Relaxed structures: amorphous SiO2/HfO2 with an oxide layer of 50% Al and 50% Te

Each slab has the added oxide between SiO2 below and HfO2 above. Learned potentials melted, quenched and relaxed it. DFT then relaxed only its middle, for up to 12 steps.

A slab (Al4Hf24O110Si24Te4), relaxed in r2SCAN:
166
Lattice="10.5 0 0 0 10.5 0 0 0 29" pbc="T T F"
O 1.498 8.148 5.037
O 9.318 9.075 5.139
O 4.139 8.991 5.166
O 6.758 9.815 5.406
O 3.448 6.298 5.457
Si 2.994 7.885 5.64
Si 0.307 8.926 5.828
O 0.81 10.486 5.931
Si 5.265 9.789 6.093
Si 8.231 9.89 6.065
O 5.073 0.924 6.267
O 8.931 0.849 6.456
O 4.364 3.748 6.497
O 0.397 2.699 6.709
Si 3.603 5.219 6.717
Si 0.012 1.104 6.819
Si 4.455 2.186 7.104
O 2.082 4.79 7.148
O 2.825 8.132 7.247
O 10.45 8.149 7.246
O 2.952 1.601 7.302
O 5.263 8.869 7.47
O 8.076 9.159 7.498
Si 1.056 3.74 7.818
O 4.382 6.175 7.825
O 8.307 6.559 7.917
Si 4.171 7.804 8.106
Si 9.045 8.014 8.076
O 0.596 0.721 8.318
O 5.297 2.321 8.503
Si 2.056 1.378 8.636
O 6.665 4.502 8.618
O 10.365 4.466 8.624
O 1.81 2.939 9.018
Si 7.514 5.78 9.148
Si 6.327 3.135 9.43
O 9.328 8.273 9.632
O 4.062 7.863 9.689
O 2.832 0.644 9.835
O 7.599 2.227 9.761
O 6.369 6.653 9.922
Si 10.005 4.459 10.223
O 8.579 5.247 10.261
O 3.995 5.221 10.416
O 9.109 0.328 10.455
Si 4.832 6.656 10.464
O 9.93 2.901 10.646
Si 8.733 1.842 10.861
O 5.699 3.429 10.911
Si 9.258 9.285 10.875
O 0.477 5.151 11.325
Si 3.299 0.964 11.37
Si 4.253 3.954 11.438
O 3.308 2.631 11.531
O 4.78 0.396 11.684
O 7.943 8.831 11.736
O 0.155 9.143 11.674
O 4.754 7.109 12.002
O 2.252 0.191 12.337
O 8.294 1.977 12.407
O 2.312 6.309 12.796
Si 0.866 10.04 12.834
O 4.322 4.667 12.922
Si 0.903 5.511 12.855
Te 5.964 1.317 13.061
Si 3.897 6.272 13.081
O 10.41 0.719 13.321
Si 7.552 8.705 13.292
O 10.334 6.566 13.491
O 1.014 4.233 13.839
O 6.674 10.06 13.755
O 6.793 7.444 13.877
O 8.951 8.758 14.106
O 1.036 8.919 14.063
O 4.469 1.381 14.185
Hf 9.109 1.785 14.36
Si 10.28 7.897 14.397
O 4.234 6.916 14.509
O 7.138 1.821 14.743
O 1.726 1.646 15.113
Al 1.107 3.306 15.297
Al 5.753 7.465 15.259
O 9.034 0.384 15.731
O 9.911 3.073 15.837
Hf 3.783 1.844 15.978
O 10.219 7.437 15.974
Hf 7.077 0.168 16.158
O 5.068 3.636 16.191
O 6.008 8.873 16.268
Te 1.212 0.12 16.375
Te 4.102 5.274 16.359
O 3.064 0.009 16.499
O 2.433 3.541 16.459
O 5.747 6.179 16.505
O 5.55 1.224 16.773
Te 9.421 8.181 17.632
O 7.738 1.761 17.739
O 0.845 1.535 17.773
Hf 9.372 3.029 17.961
O 7.437 9.843 18.039
Hf 6.006 2.829 18.086
O 1.244 9.495 18.115
O 3.971 2.172 18.215
O 7.691 4.2 18.18
O 3.917 4.782 18.217
O 7.947 7.124 18.158
O 3.953 7.565 18.178
O 0.534 4.232 18.337
Hf 5.734 8.672 18.503
Hf 2.308 3.196 18.612
O 0.025 7.105 18.608
O 4.151 9.91 18.942
Al 2.719 8.688 18.957
O 9.511 1.865 19.595
Hf 7.471 5.634 19.642
Hf 0.676 0.406 19.718
Hf 7.724 0.514 19.688
O 5.878 1.645 19.723
O 5.907 7.023 19.729
Al 4.111 0.964 19.837
Hf 0.709 5.72 19.786
Hf 4.106 6.087 19.757
O 2.316 7.065 19.879
O 2.367 1.699 19.981
O 5.838 4.496 20.078
O 9.431 9.81 20.119
O 2.409 4.511 20.186
O 9.332 4.932 20.206
O 6.304 9.604 20.234
O 2.131 9.639 20.338
O 0.644 0.47 21.84
O 4.129 0.462 21.834
O 7.649 0.464 21.839
O 0.645 5.719 21.834
O 4.145 5.715 21.838
O 7.627 5.718 21.839
O 0.639 3.196 22.037
O 4.138 3.186 22.021
O 7.633 3.192 22.027
O 0.644 8.442 22.027
O 4.142 8.438 22.029
O 7.645 8.442 22.037
Hf 2.392 4.309 22.318
Hf 5.884 4.311 22.322
Hf 9.386 4.307 22.32
Hf 2.392 9.56 22.32
Hf 5.891 9.553 22.318
Hf 9.395 9.561 22.326
Hf 0.64 1.723 23.423
Hf 4.136 1.722 23.415
Hf 7.636 1.725 23.418
Hf 0.644 6.975 23.417
Hf 4.141 6.972 23.422
Hf 7.64 6.971 23.424
O 2.388 0.431 23.795
O 5.886 0.431 23.782
O 9.394 0.433 23.797
O 2.393 2.874 23.846
O 5.883 2.872 23.846
O 9.382 2.872 23.845
O 2.393 5.682 23.789
O 5.886 5.679 23.8
O 9.389 5.682 23.786
O 2.391 8.124 23.848
O 5.89 8.121 23.849
O 9.396 8.122 23.849

A slab (Al4Hf24O110Si24Te4), relaxed in r2SCAN:
166
Lattice="10.5 0 0 0 10.5 0 0 0 29" pbc="T T F"
O 9.98 6.447 5.033
O 8.835 9.25 5.054
O 1.002 4.284 5.379
O 8.344 1.584 5.461
Si 9.176 7.733 5.672
O 4.013 0.08 5.835
O 3.7 4.014 5.797
O 8.813 4.104 5.775
O 5.351 8.254 5.828
O 2.123 1.965 5.9
Si 10.143 5.045 5.874
O 7.734 7.048 5.864
Si 8.335 0.041 5.983
O 6.27 3.27 6.045
Si 2.203 3.553 6.205
Si 7.845 2.907 6.296
O 1.362 9.98 6.259
O 6.756 10.362 6.322
O 5.545 5.747 6.415
Si 2.582 0.539 6.487
Si 6.294 7.138 6.545
Si 5.262 9.753 6.451
Si 5.084 4.227 6.613
O 10.095 8.07 6.968
O 9.394 0.018 7.238
Si 0.196 9.522 7.324
O 10.331 5.324 7.476
O 1.98 3.914 7.793
O 7.871 2.614 7.911
O 4.989 9.603 8.038
O 2.798 0.661 8.087
O 6.611 7.559 8.092
O 4.756 4.007 8.183
Si 0.583 4.335 8.523
O 10.26 2.956 8.695
O 0.914 9.46 8.773
Si 5.928 8.699 9.04
Si 8.821 2.503 9.196
Si 2.32 10.117 9.295
Si 4.638 4.668 9.64
O 3.136 8.787 9.605
O 9.089 0.993 9.652
O 3.853 6.071 9.651
O 7.046 9.722 9.681
O 0.721 4.987 9.966
O 6.119 4.868 10.213
O 5.255 8.023 10.327
O 8.256 3.344 10.427
Te 8.802 9.82 10.378
Si 3.528 7.462 10.504
O 3.917 3.593 10.605
O 2.125 0.397 10.707
O 1.942 7.059 10.908
Si 7.369 4.496 11.123
O 8.21 5.881 11.127
Si 1.223 5.705 11.33
O 8.439 0.144 11.998
O 4.343 10.32 12.001
Si 2.89 0.575 12.145
Si 3.353 3.632 12.112
O 2.097 4.645 12.191
O 3.841 7.587 12.209
O -0.001 6.037 12.331
O 8.922 8.183 12.289
Si 8.989 6.568 12.358
O 2.891 2.14 12.462
O 6.998 3.978 12.604
Te 5.22 8.762 12.676
O 4.41 4.148 13.227
Al 8.852 9.581 13.359
O 2.181 10.421 13.418
O 5.648 1.78 13.49
O 8.169 6.124 13.654
Si 6.284 3.229 13.843
O 10.29 10.034 14.185
O 7.454 9.85 14.416
O 4.796 8.829 14.533
Al 6.675 0.936 14.614
Si 1.322 10.121 14.743
O 7.551 2.472 14.834
Al 4.094 4.591 14.926
O 5.78 4.057 15.232
Si 8.134 6.52 15.216
O 9.36 7.633 15.31
O 3.777 6.189 15.387
O 1.844 8.719 15.376
O 2.847 3.498 15.561
O 6.816 7.305 15.604
Te 1.004 3.545 15.838
Al 6.312 8.992 15.829
O 5.777 0.357 15.991
O 1.365 0.668 16.001
O 8.498 5.174 15.995
Hf 3.469 7.867 16.19
O 0.969 5.282 16.508
Te 9.605 9.083 16.514
Hf 7.419 3.699 16.709
O 5.095 8.699 17.145
O 7.792 9.42 17.11
O 8.807 2.522 17.608
O 0.843 2.792 17.582
Hf 4.747 0.549 17.69
O 6.226 2.164 17.905
O 2.513 7.216 17.895
O 10.022 7.876 17.944
O 3.215 1.902 17.999
O 3.063 9.884 18.047
Hf 1.465 0.753 18.126
O 9.877 0.139 18.258
O 6.855 4.69 18.271
Hf 0.717 6.046 18.377
Hf 7.881 0.859 18.536
O 9.552 5.05 18.794
O 6.018 10.374 19.015
Hf 10 3.277 19.306
O 4.41 4.534 19.43
O 1.437 4.564 19.458
Hf 2.781 8.418 19.497
Hf 2.968 3.242 19.562
Hf 6.06 3.493 19.581
Hf 6.541 8.511 19.627
Hf 9.889 8.969 19.718
O 1.254 9.818 19.686
O 1.147 1.979 19.929
O 8.155 2.259 20.015
O 1.055 7.324 20.043
O 8.168 7.451 20.03
O 4.685 7.746 20.004
O 8.159 9.95 19.987
O 4.641 2.031 20.116
O 2.895 3.288 21.68
O 6.4 3.293 21.683
O 9.896 3.29 21.677
O 2.91 8.542 21.688
O 6.406 8.544 21.693
O 9.901 8.539 21.689
O 2.901 0.766 21.878
O 6.402 0.769 21.884
O 9.902 0.765 21.871
O 2.901 6.019 21.875
O 6.401 6.02 21.882
O 9.901 6.018 21.876
Hf 1.15 1.884 22.162
Hf 4.65 1.884 22.169
Hf 8.153 1.885 22.165
Hf 1.152 7.135 22.17
Hf 4.653 7.136 22.174
Hf 8.153 7.138 22.175
Hf 2.898 4.549 23.262
Hf 6.4 4.549 23.267
Hf 9.899 4.548 23.26
Hf 2.903 9.8 23.269
Hf 6.403 9.802 23.274
Hf 9.903 9.802 23.267
O 1.148 3.259 23.63
O 4.649 3.259 23.636
O 8.15 3.26 23.634
O 1.155 8.51 23.639
O 4.653 8.512 23.644
O 8.153 8.511 23.647
O 1.149 0.452 23.693
O 4.649 0.452 23.698
O 8.156 0.453 23.695
O 1.15 5.698 23.691
O 4.647 5.698 23.697
O 8.152 5.699 23.695

A slab (Al4Hf24O110Si24Te4), relaxed in r2SCAN:
166
Lattice="10.5 0 0 0 10.5 0 0 0 29" pbc="T T F"
O 6.786 10.088 5.097
O 1.712 0.873 5.225
O 9.535 0.22 5.302
O 4.285 0.281 5.29
O 4.627 8.132 5.356
O 3.583 2.873 5.649
O 4.343 5.45 5.604
O 7.779 2.079 5.656
O 2.183 6.984 5.672
Si 5.308 9.598 5.707
Si 8.001 0.454 5.835
Si 3.167 1.306 5.858
Si 0.483 0.132 6.037
O 9.868 6.897 5.981
Si 3.774 6.914 6.068
O 8.024 4.979 6.248
O 0.832 9.074 6.31
Si 4.42 4.039 6.432
Si 0.841 7.464 6.459
Si 7.532 3.424 6.58
O 5.934 3.531 6.638
Si 8.569 6.41 6.87
O 7.524 7.674 7.112
O 5.565 9.463 7.304
O 7.997 10.326 7.364
O 0.487 0.898 7.484
O 3.092 1.121 7.463
O 3.866 6.94 7.712
O 8.294 2.97 7.931
O 3.903 4.361 7.946
Si 7.041 9.083 7.866
O 1.005 6.893 7.983
Si 1.804 0.98 8.428
O 9.058 6.115 8.381
Si 3.947 5.738 8.819
Si 10.324 6.88 9.121
O 1.898 10.029 9.197
O 1.663 2.114 9.547
Si 8.19 2.61 9.51
O 7.021 9.148 9.492
O 10.24 8.459 9.609
O 7.284 1.269 9.704
O 2.715 5.749 9.904
O 5.068 5.7 10.032
O 9.672 2.452 10.145
Si 0.905 9.4 10.335
O 10.46 5.959 10.416
O 7.507 3.753 10.465
Si 6.812 10.428 10.475
Si 0.554 1.877 10.723
O 5.243 0.048 10.961
O 0.304 0.29 11.026
Si 3.815 5.501 11.125
O 1.615 8.522 11.454
O 3.671 3.949 11.595
O 7.631 10.295 11.899
O 1.21 2.696 11.982
Si 7.913 3.787 12.037
Si 10.094 5.881 11.978
O 9.319 4.512 12.309
O 3.679 6.567 12.289
O 8.982 7.086 12.32
Si 4.658 0.429 12.426
O 3.407 1.429 12.361
Si 2.765 2.928 12.437
O 8.124 2.284 12.586
Al 2.091 7.27 12.557
O 0.94 5.992 12.799
O 6.767 4.5 12.939
Si 7.462 0.916 13.106
O 4.175 9.569 13.203
O 5.84 1.132 13.3
Te 8.287 7.936 13.864
O 2.762 3.429 13.998
O 2.17 7.907 14.21
O 8.125 0.452 14.458
Si 6.769 5.008 14.483
O 7.1 6.627 14.508
O 9.788 7.458 14.885
Te 3.694 8.701 14.873
O 5.228 4.962 15.002
Te 1.152 1.279 15.055
O 10.327 2.596 15.329
O 7.82 4.269 15.451
Te 3.88 3.671 15.601
O 10.447 10.384 15.714
O 2.729 9.98 15.819
Al 8.623 0.259 16.131
O 2.834 5.07 16.208
O 8.07 9.013 16.239
Al 9.011 3.275 16.289
O 2.297 2.055 16.358
Hf 10.152 8.435 16.569
O 8.296 1.796 16.944
O 1.139 7.71 17.669
O 9.337 4.173 17.807
O 9.398 9.988 17.931
O 9.124 7.208 18.011
O 3.948 3.619 18.086
O 6.549 7.07 18.067
O 3.872 0.148 18.237
O 1.35 0.181 18.196
O 1.421 3.637 18.243
O 3.647 7.215 18.167
O 6.802 0.209 18.3
O 6.811 3.588 18.288
Hf 2.62 5.316 18.274
Hf 7.636 8.841 18.404
Hf 2.473 1.876 18.495
Hf 7.713 5.406 18.479
Hf 2.561 9.033 18.525
Al 7.503 1.89 18.608
Hf 10.406 3.716 19.537
Hf 10.368 0.175 19.623
O 1.016 5.62 19.584
Hf 5.087 7.119 19.625
Hf 5.219 0.163 19.698
Hf 5.211 3.628 19.687
Hf 10.387 7.258 19.659
O 8.943 1.905 19.759
O 0.951 1.921 19.928
O 6.261 5.418 19.933
O 6.188 8.836 19.867
O 6.26 1.903 19.985
O 3.725 5.356 20.033
O 1.038 8.908 19.956
O 3.731 1.951 20.119
O 8.975 5.431 20.069
O 8.905 8.872 20.103
O 3.718 8.89 20.152
O 4.84 0.159 21.755
O 10.09 0.156 21.753
O 4.84 3.662 21.756
O 10.091 3.658 21.752
O 4.841 7.16 21.754
O 10.09 7.157 21.753
O 7.561 0.158 21.948
O 7.563 3.657 21.95
O 2.312 7.159 21.949
O 7.561 7.157 21.948
O 2.312 0.16 21.95
O 2.312 3.658 21.951
Hf 3.424 1.909 22.239
Hf 8.675 1.907 22.235
Hf 3.425 5.411 22.239
Hf 8.676 5.407 22.235
Hf 3.426 8.91 22.238
Hf 8.675 8.908 22.235
Hf 0.839 0.156 23.339
Hf 6.089 0.157 23.339
Hf 0.838 3.657 23.338
Hf 6.09 3.658 23.34
Hf 0.837 7.157 23.338
Hf 6.088 7.157 23.338
O 4.791 1.911 23.713
O 10.04 1.91 23.71
O 4.791 5.414 23.714
O 10.041 5.409 23.711
O 4.792 8.91 23.714
O 10.041 8.908 23.71
O 1.983 1.907 23.762
O 7.233 1.907 23.761
O 1.982 5.408 23.761
O 7.233 5.406 23.76
O 1.983 8.908 23.762
O 7.234 8.907 23.758

A slab (Al4Hf24O110Si24Te4), relaxed in r2SCAN:
166
Lattice="10.5 0 0 0 10.5 0 0 0 29" pbc="T T F"
O 10.209 9.089 5.189
O 7.659 10.104 5.179
O 9.969 1.146 5.277
O 5.818 1.536 5.294
O 5.078 9.391 5.254
O 4.571 6.675 5.37
O 2.568 8.235 5.389
O 1.618 2.688 5.54
O 4.926 4.071 5.741
Si 9.177 10.267 5.709
Si 6.171 0 5.755
O 2.42 5.132 5.781
Si 4.148 8.184 5.843
O 7.561 3.459 5.929
Si 1.2 8.951 5.903
O 1.77 10.483 5.915
Si 0.911 1.338 6.045
Si 6.017 2.934 6.133
Si 4.015 5.354 6.158
Si 1.333 4.062 6.374
O 10.188 4.301 6.381
Si 8.727 3.839 7.018
O 0.701 8.116 7.207
O 9.097 10.41 7.349
O 6.209 0.022 7.385
O 4.386 8.223 7.466
O 0.667 1.459 7.645
O 5.759 2.565 7.704
O 4.184 5.686 7.767
O 1.819 3.884 7.896
O 8.077 5.046 7.879
O 8.884 2.545 7.991
Si 9.695 1.157 8.235
Si 5.887 1.155 8.495
Si 4.749 7.035 8.526
O 6.361 6.863 8.736
Si 0.97 7.788 8.742
O 1.35 6.226 8.953
O 2.207 8.777 9.106
Si 7.349 5.649 9.243
O 4.51 0.769 9.254
Si 1.64 4.67 9.275
O 7.026 1.193 9.638
O 10.287 8.211 9.746
O 9.826 0.736 9.757
O 6.355 4.546 9.958
O 4.127 7.373 10.01
O 2.989 4.408 10.125
O 0.43 4.022 10.153
O 8.336 6.071 10.475
Si 2.954 8.405 10.486
Si 4.188 0.641 10.83
O 3.304 1.933 11.23
O 3.465 9.758 11.19
Si 6.969 1.216 11.265
Si 0.202 8.299 11.33
Si 9.794 0.665 11.358
Si 3.257 3.541 11.458
Si 6.251 4.152 11.522
O 1.78 7.819 11.46
O 5.555 0.571 11.709
Si 0.277 3.632 11.728
O 8.255 0.456 11.842
O 6.976 2.734 11.78
O 0.117 9.855 11.835
O 10.356 2.082 11.896
O 4.692 4.078 11.993
Si 8.728 5.999 12.14
O 9.737 7.322 12.107
O 1.845 3.749 12.341
O 9.734 4.676 12.384
O 7.142 5.121 12.495
O 8.457 6.45 13.862
O 2.6 5.491 13.979
O 3.487 2.566 14.096
Al 2.22 3.773 14.402
O 0.833 2.713 14.546
Te 3.39 0.771 14.575
O 8.636 2.743 14.674
Hf 7.51 4.441 14.686
O 5.915 3.54 15.201
O 6.565 8.934 15.173
O 6.416 6.228 15.32
O 5.08 0.807 15.408
Te 3.749 5.947 15.415
Te 7.748 7.472 15.403
Te 10.032 2.606 15.935
O 2.925 7.519 16.077
O 2.464 0.86 16.157
O 2.79 4.388 16.151
O 8.547 4.862 16.34
O 9.691 0.79 16.452
Al 5.761 2.44 16.536
Al 5.964 10.031 16.494
O 6.802 1.048 17.003
O 4.53 9.768 17.628
O 4.301 2.492 17.699
O 6.552 3.438 17.868
O 4.222 5.977 17.885
O 7.014 9.245 17.895
O 1.679 2.593 18.122
O 1.74 6.038 18.103
O 6.956 6.394 18.142
Hf 2.945 7.737 18.124
O 1.922 9.542 18.113
Hf 8.471 0.58 18.165
Hf 2.998 0.852 18.184
O 9.031 2.611 18.27
Hf 2.962 4.272 18.282
Hf 8.215 4.62 18.325
Al 8.06 7.853 18.647
O 9.366 9.167 18.611
O 9.327 6.589 18.676
Hf 5.66 2.638 19.51
Hf 5.55 6.085 19.505
Hf 5.64 9.64 19.5
Hf 0.241 2.608 19.574
Hf 0.454 6.006 19.623
O 4.427 7.91 19.568
Hf 0.55 9.689 19.596
O 9.816 0.818 19.749
O 4.473 0.86 19.664
O 4.422 4.258 19.723
O 9.753 4.378 19.741
O 7.028 0.846 19.854
O 1.802 0.848 19.986
O 1.755 4.335 20.026
O 1.52 7.834 19.989
O 6.969 4.441 20.066
O 7.023 7.979 20.103
O 0.568 2.623 21.677
O 5.819 2.625 21.681
O 0.573 6.126 21.68
O 5.822 6.123 21.681
O 0.571 9.627 21.68
O 5.822 9.626 21.682
O 3.097 2.625 21.879
O 8.347 2.624 21.877
O 3.1 6.123 21.878
O 8.35 6.124 21.875
O 3.099 9.625 21.878
O 8.348 9.624 21.884
Hf 1.986 0.873 22.163
Hf 7.236 0.874 22.167
Hf 1.986 4.374 22.164
Hf 7.235 4.374 22.164
Hf 1.988 7.874 22.164
Hf 7.237 7.874 22.166
Hf 4.571 2.624 23.269
Hf 9.823 2.623 23.265
Hf 4.574 6.122 23.267
Hf 9.822 6.123 23.265
Hf 4.573 9.624 23.267
Hf 9.826 9.623 23.268
O 0.621 0.875 23.637
O 5.87 0.876 23.639
O 0.618 4.373 23.635
O 5.869 4.373 23.638
O 0.62 7.875 23.636
O 5.87 7.872 23.638
O 3.428 0.874 23.69
O 8.68 0.876 23.692
O 3.427 4.375 23.693
O 8.678 4.374 23.688
O 3.429 7.875 23.689
O 8.679 7.871 23.692

A slab (Al4Hf24O110Si24Te4), relaxed in r2SCAN:
166
Lattice="10.5 0 0 0 10.5 0 0 0 30" pbc="T T F"
O 7.376 3.233 5.413
O 6.539 0.26 5.822
Si 7.037 1.801 6.199
O 9.09 5.178 6.314
O 6.461 5.6 6.367
Si 7.638 4.477 6.454
O 8.537 1.467 6.726
O 4.227 7.091 6.827
O 10.352 9.984 6.783
O 5.668 2.308 6.938
O 6.605 8.215 6.886
O 0.634 2.072 7.007
O 10.481 7.232 7.042
Si 6.073 9.755 7.038
Si 5.798 6.813 7.197
O 4.453 9.65 7.175
Si 9.944 0.983 7.313
O 2.06 8.692 7.308
O 3.15 3.108 7.404
O 0.946 4.693 7.415
Si 10.15 5.696 7.439
Si 3.575 8.362 7.645
Si 0.469 8.68 7.559
Si 1.544 3.213 7.744
O 7.687 3.846 7.952
Si 4.573 2.698 8.064
O 6.627 10.364 8.454
O 5.784 6.479 8.804
O 9.738 0.863 8.913
O 9.519 5.755 8.932
O 4.537 1.378 9.02
O 5.279 3.87 8.979
O 0.088 8.867 9.141
O 3.736 7.984 9.234
O 1.504 2.949 9.332
Si 6.876 3.673 9.337
Si 5.978 0.838 9.585
O 6.957 2.129 9.761
Si 10.347 10.273 9.941
Si 4.832 7.075 9.976
O 1.245 0.494 10.45
O 7.602 4.598 10.418
Si 8.833 5.684 10.395
Si 1.264 2.129 10.738
O 6.408 0.036 10.931
O 5.74 8.043 10.867
O 4.142 6.032 11.01
O 8.106 7.013 10.964
O 9.203 9.984 11.028
O 10.028 5.328 11.399
O 10.351 2.321 11.505
O 2.399 2.71 11.759
Si 7.803 10.324 11.768
Si 6.904 7.557 11.896
O 4.55 1.328 12.055
O 4.765 3.919 12.39
O 8.103 1.26 12.511
Si 4.646 5.549 12.492
Si 3.773 2.647 12.596
O 7.415 8.947 12.582
Te 3.976 10.043 12.641
O 6.054 6.392 12.764
Si 9.438 2.217 12.851
Si 9.944 5.15 13.018
O 9.086 3.764 13.208
O 2.384 10.434 13.337
O 0.998 5.054 13.507
O 3.55 5.761 13.682
O 9.226 6.382 13.717
O 10.044 1.595 14.198
O 3.653 2.38 14.234
O 5.223 10.242 14.157
Si 2.163 5.467 14.548
Te 6.247 1.298 14.772
O 7.697 0.212 15.14
O 7.3 7.859 15.122
Al 8.481 6.588 15.274
O 1.93 6.683 15.528
Al 9.014 1.322 15.567
O 2.234 4.143 15.56
O 7.824 5.075 15.728
Te 5.595 8.056 15.82
O 0.928 9.274 15.765
O 7.885 2.563 16.139
Te 3.479 2.83 16.098
O 5.378 1.254 16.439
Al 0.789 7.699 16.362
O 9.711 6.886 16.525
O 5.614 6.373 16.619
Al 0.986 0.14 16.728
O 2.378 1.404 16.697
O 9.904 0.862 16.942
Si 7.794 4.012 16.883
O 6.106 9.107 17.267
O 6.59 4.193 17.979
O 8.993 4.191 18.019
O 1.023 7.458 18.175
Hf 6.018 0.396 18.406
O 1.176 10.085 18.413
O 4 4.801 18.49
Hf 9.736 6.181 18.529
O 4.118 7.35 18.511
O 0.926 4.931 18.597
Hf 5.783 6.083 18.591
O 4.094 10.081 18.559
O 7.752 6.722 18.7
O 7.974 9.92 18.666
O 0.787 1.993 18.802
Hf 9.376 0.986 18.999
O 7.468 1.876 19.002
O 4.587 1.987 18.965
Hf 2.52 6.189 18.957
Hf 2.655 1.009 19.066
Hf 7.886 3.72 19.86
O 9.676 7.675 19.99
Hf 7.742 8.483 20.015
Hf 4.265 8.728 20.044
Hf 0.844 8.846 19.998
Hf 0.728 3.527 20.069
Hf 4.208 3.603 20.078
O 5.944 7.513 20.198
O 2.547 2.478 20.434
O 9.449 2.492 20.375
O 6.039 4.667 20.427
O 9.493 4.997 20.421
O 2.452 7.635 20.385
O 6 10.075 20.373
O 9.777 10.217 20.511
O 2.569 4.948 20.574
O 2.533 10.184 20.575
O 0.804 3.743 22.165
O 4.298 3.744 22.164
O 7.801 3.748 22.159
O 0.798 8.994 22.162
O 4.307 8.995 22.16
O 7.797 8.996 22.162
O 7.801 1.024 22.347
O 0.8 1.019 22.362
O 4.303 1.019 22.356
O 0.803 6.269 22.358
O 4.301 6.271 22.354
O 7.8 6.272 22.355
Hf 2.552 5.154 22.65
Hf 6.05 5.156 22.645
Hf 9.551 5.158 22.645
Hf 2.55 10.407 22.645
Hf 6.053 10.404 22.645
Hf 9.548 10.407 22.646
Hf 0.801 2.492 23.749
Hf 4.303 2.489 23.747
Hf 7.801 2.49 23.741
Hf 0.801 7.74 23.745
Hf 4.302 7.74 23.745
Hf 7.8 7.741 23.746
O 2.55 3.782 24.123
O 6.049 3.781 24.115
O 9.549 3.784 24.116
O 2.551 9.034 24.114
O 6.05 9.033 24.12
O 9.546 9.034 24.117
O 2.553 1.341 24.173
O 6.055 1.339 24.17
O 9.546 1.343 24.172
O 2.553 6.593 24.173
O 6.049 6.59 24.172
O 9.551 6.592 24.171
